Relaxed point defects in FeMg3O4 (Pm-3m)

Each is one defect in a periodic cell, named by the atoms that it adds and removes. Nearby atoms may have rearranged, and its site needn't be the most stable one. Unless it was free, the lattice is the bulk crystal's, which may come from another functional.

One interstitial H atom (Fe4HMg12O16, net moment 1 μB), relaxed in r2SCAN+U with the lattice free:
33
Lattice="4.2335 4.2648 -0.0009 -12.7002 -4.2648 0.0012 -4.2332 -4.2668 8.6392" pbc="T T T"
Fe -4.213 0.089 0.177
O -12.68 -4.281 2.133
O -10.556 -2.149 2.13
O -6.336 -2.149 2.13
Mg -6.347 -0.017 2.113
Mg -2.078 -0.017 2.112
Mg 0.021 2.095 2.136
Mg -8.446 -2.112 2.168
O -4.213 -0.037 2.251
Fe -4.213 -0.024 4.211
Fe -12.679 -4.285 4.275
O -10.624 -4.279 4.298
O -8.446 -2.154 4.298
O -4.213 -2.15 4.297
Mg -10.564 -2.147 4.284
Mg -6.328 -2.147 4.284
O -2.035 -0.015 4.297
O -8.446 -4.217 6.249
O -14.815 -6.402 6.45
Mg -12.679 -6.359 6.428
O -12.679 -4.292 6.45
Mg -4.213 -2.249 6.406
O -6.311 -2.137 6.449
Mg -10.607 -4.273 6.458
Mg -2.052 -0.008 6.457
H -8.446 -4.602 7.294
O -12.679 -6.336 8.601
Fe -12.679 -4.282 8.624
O -10.529 -4.273 8.595
O -6.363 -4.273 8.595
O -4.213 -2.233 8.624
Mg -6.307 -2.131 8.606
Mg -2.118 -2.131 8.606
